Relaxed crystal structures

Cu4ZrS4 (I-42m), relaxed in HSE06:
{"group": "I-42m", "cell": {"a": 5.605, "c": 10.833}, "sites": [["Cu", "4c", 0, 0.5, 0], ["Cu", "4e", 0, 0, 0.2617], ["Zr", "2a", 0, 0, 0], ["S", "8i", 0.2526, 0.2526, 0.3733]]}
